Relaxed structures from a DFT study of the reaction Si-N + HF → Si-F + H-N of one molecule with one Si-N bond in silicon-rich hydrogenated amorphous silicon nitride (SiN:H) with 13% H (modelled as Si52N56H16)

They can include metastable forms, forms that only their symmetry keeps from distorting, and reference structures, such as a clean host or a free molecule. Many lattices were held, and may come from another functional. Learned potentials proposed many of the starting structures, and made any amorphous part.

A cell of the film with the gas or its products, at a minimum along the reaction's path (1 F, 17 H, 56 N and 52 Si atoms), relaxed in r2SCAN+rVV10:
126
Lattice="11.2671 -0.0066 -0.0688 -0.0067 11.2445 -0.048 -0.0685 -0.0476 11.0235" pbc="T T T"
H 11.246 4.306 0.212
Si 9.145 6.745 0.165
H 5.142 8.532 0.197
H 7.444 10.293 0.204
Si 2.038 0.153 0.575
H 0.587 0.412 0.575
H 9.621 1.335 0.588
N 2.834 1.653 0.61
N 4.827 5.92 0.615
Si 2.313 7.429 0.626
N 7.699 6.001 0.747
F 7.338 9.408 0.663
Si 3.481 4.793 0.762
Si 0.154 8.442 0.806
Si 8.209 1.25 0.988
H 10.21 10.815 1.164
N 7.51 2.755 1.391
N 2.227 5.834 1.381
N 5.091 0.784 1.529
N 10.046 7.574 1.471
N 3.529 8.202 1.757
N 4.086 3.614 1.939
Si 3.804 1.897 2.029
Si 4.729 6.999 1.979
N 2.326 10.578 2.022
H 0.033 3.879 2.151
N 10.431 10.831 2.163
N 7.785 0.29 2.34
Si 7.262 5.997 2.415
N 6.282 7.42 2.438
Si 0.678 9.994 2.357
Si 6.108 0.307 2.793
Si 3.57 9.581 2.831
Si 7.302 2.992 3.132
N 6.53 4.566 3.089
Si 2.433 5.941 3.101
Si 9.017 10.719 3.105
Si 9.415 7.71 3.202
N 5.399 10.012 3.164
Si 4.834 4.467 3.314
N 4.143 6.03 3.302
N 8.615 6.19 3.369
N 8.348 9.118 3.36
Si 6.607 8.735 3.472
Si 0.399 3.876 3.575
H 0.669 9.295 3.626
N 3.314 1.513 3.733
N 6.125 1.789 3.772
N 1.991 4.447 3.801
H 1.134 11.224 3.945
N 1.629 7.112 4.044
N 8.781 3.181 4.129
N 0.235 2.311 4.256
Si 1.663 1.269 4.422
N 10.786 5.038 4.4
Si 9.075 4.923 4.471
N 9.396 0.344 4.596
N 10.365 7.725 4.676
Si 4.74 2.038 4.774
N 4.473 3.746 4.841
Si 2.32 8.549 4.828
Si 9.931 1.952 4.94
Si 0.267 6.5 4.954
H 5.696 7.283 5.012
N 6.338 8.074 5.008
Si 2.851 4.26 5.303
H 8.483 5.238 5.789
N 1.052 9.452 5.777
Si 9.001 10.546 5.872
Si 10.585 8.868 5.974
N 1.801 1.091 6.126
N 3.328 7.818 6.11
N 7.227 10.49 6.058
H 7.64 1.756 6.278
N 5.083 1.353 6.364
Si 6.398 8.998 6.43
Si 2.637 6.268 6.594
N 0.876 6.478 6.556
H 10.366 4.514 6.742
Si 6.699 0.756 6.829
N 10.218 1.948 6.811
Si 2.127 2.684 6.788
Si 1.652 10.752 6.774
H 8.008 7.424 6.963
Si 4.146 8.897 7.203
N 7.379 8.051 7.467
N 3.193 10.335 7.462
Si 10.181 0.281 7.564
Si 4.207 2.281 7.56
N 10.325 8.212 7.647
Si 10.684 3.42 7.656
H 7.45 3.441 7.939
N 1.156 3.42 8.037
N 0.467 10.875 8.049
H 5.052 3.376 8.09
Si 0.359 7.103 8.085
N 2.913 5.893 8.286
H 5.786 5.898 8.593
N 1.535 8.208 8.673
N 4.257 8.235 8.799
N 9.137 10.731 8.795
N 3.385 1.47 8.889
Si 1.843 4.718 9.004
Si 3.465 11.018 9.019
Si 7.836 0.625 9.051
Si 8.203 2.957 9.136
N 9.783 3.702 9.128
Si 7.137 7.726 9.105
Si 9.628 9.024 9.121
N 0.413 5.747 9.271
N 6.491 6.131 9.293
Si 2.893 7.359 9.316
Si 0.958 9.706 9.291
N 4.96 10.684 9.799
N 8.657 7.825 9.896
Si 5.381 8.976 9.887
N 2.251 10.463 10.116
Si 10.434 4.979 10.176
Si 3.515 2.43 10.298
N 2.866 4.029 10.292
N 10.928 9.235 10.26
N 5.255 2.308 10.471
N 7.256 0.403 10.724
Si 6.248 5.475 10.841
Si 5.546 0.661 10.91
Si 6.648 3.275 10.921

A cell of the film after the reaction (1 F, 17 H, 56 N and 52 Si atoms), relaxed in r2SCAN+rVV10:
126
Lattice="11.2671 -0.0066 -0.0688 -0.0067 11.2445 -0.048 -0.0685 -0.0476 11.0235" pbc="T T T"
H 11.181 4.32 0.211
Si 9.129 6.754 0.151
H 5.382 8.729 0.278
F 9.274 10.921 0.297
H 9.625 1.849 0.481
Si 1.997 0.134 0.575
H 0.54 0.356 0.617
N 2.77 1.647 0.603
N 4.824 5.896 0.597
Si 2.283 7.419 0.629
Si 3.459 4.785 0.749
N 7.706 5.979 0.746
Si 8.364 1.107 0.76
Si 0.124 8.472 0.798
N 7.486 2.567 1.401
N 2.215 5.826 1.385
H 10.284 10.928 1.414
N 5.036 0.758 1.497
N 10.028 7.578 1.467
H 7.632 10.418 1.52
N 3.538 8.187 1.723
N 4.055 3.598 1.925
Si 3.76 1.885 2.006
Si 4.722 6.973 1.957
N 2.335 10.557 2.016
H 0.038 3.847 2.139
N 7.728 0.016 2.16
Si 7.26 5.969 2.403
N 6.28 7.405 2.421
Si 0.709 9.969 2.396
N 10.517 10.86 2.418
Si 6.036 0.281 2.758
Si 3.561 9.548 2.817
N 6.524 4.524 3.034
Si 7.309 2.956 3.079
Si 2.432 5.91 3.103
N 5.388 9.973 3.138
Si 9.412 7.676 3.193
Si 9.031 10.668 3.19
Si 4.828 4.44 3.285
N 4.147 6.009 3.29
N 8.6 6.17 3.369
N 8.321 9.072 3.358
Si 6.574 8.689 3.503
Si 0.395 3.844 3.565
H 0.822 9.131 3.571
N 3.313 1.494 3.719
N 6.163 1.716 3.759
N 1.99 4.412 3.795
H 1.201 11.175 3.985
N 8.767 3.178 4.113
N 1.644 7.069 4.067
N 0.214 2.274 4.248
Si 1.662 1.252 4.427
N 10.783 5.02 4.381
Si 9.071 4.905 4.464
N 9.189 0.409 4.61
N 10.366 7.712 4.659
Si 4.75 2.004 4.751
N 4.487 3.714 4.814
Si 2.311 8.53 4.829
Si 9.892 1.96 4.937
Si 0.263 6.477 4.951
H 5.63 7.253 5.028
N 6.276 8.041 5.027
Si 2.86 4.231 5.293
H 8.486 5.225 5.784
N 1.029 9.438 5.769
Si 8.945 10.544 5.879
Si 10.561 8.86 5.963
N 1.791 1.084 6.13
N 3.312 7.805 6.131
N 7.18 10.449 6.067
H 7.592 1.729 6.246
N 5.047 1.329 6.348
Si 6.36 8.962 6.455
Si 2.624 6.249 6.595
N 0.861 6.456 6.554
H 10.354 4.506 6.706
Si 6.659 0.734 6.815
N 10.194 1.946 6.791
Si 2.111 2.679 6.783
Si 1.626 10.74 6.762
H 7.957 7.352 6.964
Si 4.114 8.879 7.242
Si 10.159 0.277 7.537
Si 4.189 2.277 7.549
N 7.348 7.999 7.467
N 3.161 10.322 7.459
Si 10.661 3.422 7.633
N 10.294 8.197 7.637
H 7.41 3.456 7.947
N 1.132 3.424 8.018
N 0.437 10.861 8.03
H 5.063 3.349 8.075
Si 0.338 7.1 8.074
N 2.902 5.881 8.288
H 5.788 5.883 8.612
N 1.535 8.197 8.638
N 9.08 10.696 8.693
N 3.329 1.485 8.873
N 4.237 8.237 8.863
Si 7.784 0.601 8.987
Si 1.813 4.717 8.995
Si 3.407 11.036 9.003
Si 8.185 2.935 9.121
N 9.754 3.717 9.094
Si 7.104 7.726 9.112
Si 9.593 9.037 9.117
N 0.391 5.751 9.264
N 6.484 6.124 9.319
Si 2.866 7.342 9.327
Si 0.939 9.684 9.265
N 4.902 10.719 9.757
Si 5.387 9.049 9.874
N 8.589 7.894 9.954
Si 10.399 4.985 10.149
N 2.204 10.467 10.104
N 10.927 9.168 10.211
Si 3.455 2.435 10.293
N 2.808 4.03 10.292
N 5.18 2.346 10.481
N 7.154 0.48 10.605
Si 5.501 0.694 10.867
Si 6.26 5.417 10.851
Si 6.653 3.196 10.959

A cell of the film with the gas or its products, at a minimum along the reaction's path (1 F, 17 H, 56 N and 52 Si atoms), relaxed in r2SCAN+rVV10:
126
Lattice="10.9977 -0.0205 -0.093 -0.0211 11.4647 -0.0557 -0.0921 -0.0551 11.6884" pbc="T T T"
N 9.833 7.161 -0.1
N 7.211 10.733 -0.038
Si 2.035 4.685 0.116
N 1.176 1.097 0.275
Si 5.173 3.703 0.309
N 2.981 8.391 0.262
Si 8.84 11.109 0.358
Si 5.839 11.352 0.816
N 8.848 1.329 0.916
Si 7.431 5.615 0.898
Si 7.78 2.726 0.977
Si 8.797 8.16 0.96
Si 4.56 8.528 0.954
H 4.431 2.68 1.088
N 8.656 4.256 1.062
Si 1.538 8.266 1.229
N 0.948 9.913 1.206
N 5.76 5.088 1.287
N 3.029 4.75 1.64
N 9.281 9.773 1.567
N 4.885 10.116 1.616
Si 1.079 1.514 1.954
N 7.997 6.93 1.985
N 0.756 3.265 2.088
Si 10.14 4.08 2.139
Si 4.445 5.72 2.2
N 4.319 7.465 2.332
Si 10.757 10.216 2.339
N 10.855 0.471 2.542
N 6.883 2.576 2.521
Si 9.401 1.296 2.566
Si 6.61 0.899 2.865
Si 2.188 3.885 2.929
N 10.269 5.639 2.861
N 1.594 7.702 2.851
Si 4.258 10.873 3.069
N 9.49 2.895 3.191
N 8.214 0.429 3.397
Si 8.674 6.204 3.419
Si 2.706 1.085 3.578
Si 3.164 8.047 3.571
Si 0.681 6.414 3.689
H -0.034 9.571 3.725
Si 7.905 3.246 3.782
N 7.543 4.917 3.903
N 4.594 5.376 3.875
N 3.053 2.754 4.034
N 1.782 5.14 3.971
N 3.532 9.631 4.02
N 5.505 0.287 4.08
H 6.698 8.229 4.499
Si 6.024 5.073 4.784
Si 3.169 5.621 4.827
N 8.967 7.116 4.884
N 2.274 0.289 5.12
Si 8.437 0.722 5.061
N 2.97 7.263 5.108
N 7.901 2.369 5.281
H 9.848 0.57 5.436
N 5.526 3.567 5.503
Si 3.812 3.164 5.61
Si 10.534 6.53 5.585
Si 7.421 7.536 5.596
Si 3.072 10.292 5.561
H 9.494 9.563 5.749
N 7.425 10.976 5.699
Si 5.831 0.037 5.796
H 10.214 5.127 5.982
H -0.055 10.607 6.03
N 6.452 6.187 6.059
H 0.662 2.114 6.171
N 3.244 4.693 6.201
N 4.538 10.573 6.446
Si 1.806 1.242 6.509
Si 6.728 2.809 6.45
Si 2.22 7.629 6.615
N 2.071 9.328 6.611
Si 8.42 10.003 6.63
N 6.067 1.344 6.931
N 3.244 2.129 6.902
N 0.576 7.123 6.983
N 7.615 8.526 6.984
Si 0.644 10.18 7.225
N 7.073 3.951 7.708
Si 3.922 5.283 7.659
Si 6.246 5.502 7.668
N 1.42 0.168 7.834
N 3.252 6.892 7.799
N 8.879 10.996 7.982
H 8.29 0.33 8.201
Si 4.579 10.461 8.222
H 7.894 3.825 8.299
N 10.68 9.255 8.312
Si 6.907 8.292 8.501
Si 5.614 1.085 8.577
Si 3.671 2.415 8.596
Si 0.014 7.58 8.581
H 9.783 6.765 8.725
N 5.238 8.873 8.666
N 3.492 4.098 8.867
N 6.815 6.619 8.939
Si 3.995 7.716 9.116
Si 2.488 11.364 9.111
Si 9.405 10.016 9.282
H 6.78 1.213 9.479
F 8.952 2.462 9.526
N 2.68 1.561 9.742
H 9.891 2.42 9.716
N 7.962 9.027 9.656
H 0.291 2.595 9.983
N 1.01 7.464 10.007
N 4.497 6.321 10.132
Si 2.316 8.628 10.339
N 1.771 10.3 10.267
Si 3.741 4.8 10.425
H 6.801 2.842 10.481
Si 6.142 6.556 10.632
H 9.21 6.975 10.723
Si 1.521 2.307 10.832
N 9.954 10.75 10.775
Si 7.215 9.022 11.238
N 6.518 2.849 11.455
Si 0.425 6.726 11.519
N 5.754 8.134 11.468
Si 0.654 10.855 11.46
H 4.899 0.534 11.579

A cell of the film with the gas or its products, at a minimum along the reaction's path (1 F, 17 H, 56 N and 52 Si atoms), relaxed in r2SCAN+rVV10:
126
Lattice="10.9977 -0.0205 -0.093 -0.0211 11.4647 -0.0557 -0.0921 -0.0551 11.6884" pbc="T T T"
N 9.817 7.193 -0.091
N 7.192 10.74 0.018
Si 2.024 4.721 0.107
N 1.224 1.144 0.298
Si 5.137 3.738 0.316
N 2.978 8.403 0.255
Si 8.764 11.105 0.54
Si 5.791 11.381 0.801
N 8.818 1.376 0.915
Si 7.415 5.644 0.889
Si 4.561 8.55 0.947
Si 7.746 2.77 0.984
Si 8.782 8.166 0.981
H 4.397 2.71 1.094
N 8.642 4.285 1.059
Si 1.544 8.264 1.233
N 0.962 9.924 1.243
N 5.745 5.116 1.287
N 3.014 4.795 1.638
N 9.289 9.761 1.631
N 4.848 10.148 1.603
Si 1.071 1.569 1.969
N 7.978 6.944 1.993
N 0.739 3.308 2.091
Si 10.127 4.12 2.133
Si 4.435 5.753 2.199
N 4.311 7.497 2.334
Si 10.773 10.242 2.378
N 10.831 0.504 2.516
N 6.853 2.629 2.52
Si 9.389 1.355 2.559
Si 6.552 0.957 2.842
Si 2.179 3.926 2.927
N 10.261 5.674 2.858
N 1.586 7.722 2.858
Si 4.215 10.906 3.049
N 9.48 2.938 3.193
N 8.176 0.468 3.329
Si 8.664 6.223 3.422
Si 2.694 1.129 3.572
Si 3.157 8.077 3.578
Si 0.671 6.44 3.702
Si 7.891 3.269 3.782
H 0.008 9.637 3.777
N 7.537 4.936 3.909
N 4.585 5.401 3.872
N 3.051 2.794 4.024
N 1.772 5.169 3.98
N 3.52 9.664 4.017
N 5.443 0.359 4.056
H 6.669 8.186 4.48
Si 6.011 5.081 4.777
Si 3.166 5.652 4.828
N 8.954 7.133 4.885
Si 8.38 0.691 5.002
N 2.282 0.331 5.102
N 2.963 7.29 5.112
N 7.888 2.355 5.257
H 9.78 0.534 5.413
N 5.526 3.573 5.487
N 7.342 10.918 5.54
Si 3.816 3.199 5.599
Si 10.518 6.565 5.6
Si 7.392 7.51 5.586
Si 3.057 10.325 5.56
Si 5.787 0.06 5.767
H 9.453 9.653 5.828
H 10.208 5.157 5.993
H 10.913 10.737 5.996
N 6.434 6.172 6.06
H 0.684 2.128 6.211
N 3.254 4.726 6.199
Si 6.726 2.812 6.431
Si 1.857 1.276 6.507
N 4.517 10.598 6.455
Si 2.195 7.654 6.615
N 2.03 9.345 6.561
Si 8.25 9.985 6.59
N 6.092 1.34 6.914
N 3.283 2.17 6.891
N 0.542 7.175 7.002
N 7.568 8.481 6.969
Si 0.671 10.253 7.222
N 7.079 3.956 7.694
Si 3.917 5.315 7.663
Si 6.243 5.518 7.677
N 1.588 0.164 7.79
H 8.461 0.44 7.844
N 3.245 6.927 7.798
N 8.284 10.925 8.013
H 7.948 3.891 8.222
Si 4.608 10.48 8.24
N 10.663 9.371 8.294
Si 6.952 8.316 8.537
Si 5.647 1.099 8.565
Si 3.7 2.446 8.594
Si -0.045 7.69 8.58
H 9.724 6.88 8.724
N 5.264 8.897 8.687
F 10.321 0.356 8.889
N 3.487 4.129 8.867
N 6.825 6.629 8.949
Si 4.002 7.751 9.111
Si 2.54 11.398 9.133
Si 9.431 10.313 9.152
H 6.808 1.283 9.466
N 8.04 9.033 9.681
N 2.711 1.598 9.753
H 0.269 2.626 10.022
N 0.962 7.543 10.005
N 4.496 6.354 10.128
Si 2.308 8.654 10.333
N 1.782 10.343 10.291
Si 3.726 4.84 10.422
H 6.691 2.763 10.477
Si 6.142 6.58 10.632
H 9.971 0.445 10.674
H 9.251 7.175 10.688
Si 1.513 2.359 10.808
N 9.923 10.922 10.925
Si 7.241 9.042 11.223
H 4.878 0.537 11.523
N 6.489 2.889 11.462
Si 0.41 6.758 11.509
N 5.768 8.157 11.473
Si 0.767 10.899 11.549

A cell of the film after the reaction (1 F, 17 H, 56 N and 52 Si atoms), relaxed in r2SCAN+rVV10:
126
Lattice="10.9977 -0.0205 -0.093 -0.0211 11.4647 -0.0557 -0.0921 -0.0551 11.6884" pbc="T T T"
N 9.83 7.256 -0.062
N 7.216 10.74 0.043
Si 2.027 4.718 0.11
N 1.15 1.155 0.275
Si 5.152 3.728 0.31
N 2.985 8.408 0.259
Si 8.8 11.076 0.548
Si 5.804 11.38 0.802
N 8.867 1.347 0.89
Si 7.41 5.632 0.892
Si 7.779 2.75 0.956
N 8.655 4.281 1.047
Si 8.759 8.172 1.039
Si 4.565 8.551 0.951
H 4.409 2.701 1.086
Si 1.556 8.283 1.246
N 5.746 5.106 1.288
N 1.001 9.95 1.284
N 3.015 4.791 1.641
N 4.857 10.149 1.605
N 9.292 9.747 1.727
Si 1.065 1.57 1.958
N 7.962 6.929 2.008
N 0.74 3.31 2.094
Si 10.131 4.121 2.133
Si 4.435 5.749 2.2
N 4.316 7.495 2.336
Si 10.801 10.242 2.424
N 10.844 0.506 2.547
N 6.873 2.622 2.492
Si 9.399 1.346 2.556
Si 6.557 0.958 2.836
Si 2.178 3.926 2.93
N 10.256 5.672 2.868
N 1.591 7.718 2.864
Si 4.222 10.909 3.048
N 9.479 2.934 3.183
N 8.177 0.473 3.325
Si 8.66 6.215 3.437
Si 2.695 1.129 3.565
Si 3.162 8.075 3.581
Si 0.668 6.441 3.709
Si 7.892 3.265 3.77
H 0.073 9.653 3.823
N 7.533 4.929 3.913
N 4.582 5.403 3.875
N 3.048 2.793 4.025
N 1.769 5.169 3.985
N 3.525 9.665 4.013
N 5.45 0.365 4.053
H 6.668 8.205 4.482
Si 6.008 5.086 4.782
Si 3.162 5.654 4.832
N 8.946 7.134 4.892
Si 8.382 0.699 4.997
N 2.28 0.334 5.101
N 2.962 7.294 5.119
N 7.882 2.359 5.25
H 9.786 0.544 5.401
N 5.52 3.578 5.492
N 7.352 10.929 5.547
Si 3.81 3.199 5.603
Si 10.515 6.582 5.609
Si 7.387 7.531 5.591
Si 3.065 10.331 5.551
Si 5.797 0.067 5.765
H 9.456 9.626 5.787
H 10.927 10.698 5.935
H 10.216 5.175 6.014
N 6.429 6.187 6.059
H 0.68 2.15 6.168
N 3.249 4.726 6.202
Si 6.725 2.819 6.43
N 4.521 10.608 6.445
Si 1.835 1.287 6.498
Si 2.194 7.668 6.621
N 2.052 9.363 6.574
Si 8.285 9.999 6.582
N 6.089 1.348 6.916
N 3.267 2.169 6.895
N 0.531 7.218 7.006
N 7.566 8.511 6.971
Si 0.666 10.256 7.191
N 7.079 3.967 7.69
Si 3.913 5.317 7.665
Si 6.24 5.53 7.676
N 1.499 0.2 7.799
H 8.526 0.504 7.831
N 3.232 6.925 7.804
N 8.424 10.975 7.965
H 7.947 3.901 8.22
Si 4.584 10.489 8.228
N 10.678 9.427 8.3
Si 6.934 8.34 8.535
Si 5.636 1.1 8.564
Si 3.686 2.447 8.598
Si -0.052 7.741 8.586
H 9.709 6.943 8.729
N 5.239 8.904 8.676
N 3.49 4.131 8.869
N 6.82 6.647 8.945
Si 3.992 7.752 9.113
Si 2.503 11.415 9.119
Si 9.473 10.393 9.195
F 10.232 0.461 9.293
H 6.801 1.266 9.463
N 7.996 9.081 9.669
N 2.686 1.607 9.751
H 0.265 2.703 9.983
N 0.951 7.576 10.014
N 4.495 6.358 10.13
Si 2.313 8.669 10.339
N 1.8 10.357 10.303
Si 3.732 4.839 10.425
H 6.7 2.763 10.46
Si 6.142 6.589 10.628
H 9.213 7.132 10.748
Si 1.471 2.372 10.79
N 9.97 10.44 11.001
Si 7.241 9.05 11.224
H 10.001 9.433 11.244
N 6.508 2.885 11.448
H 4.897 0.524 11.511
Si 0.418 6.78 11.52
N 5.772 8.16 11.478
Si 0.762 10.899 11.549
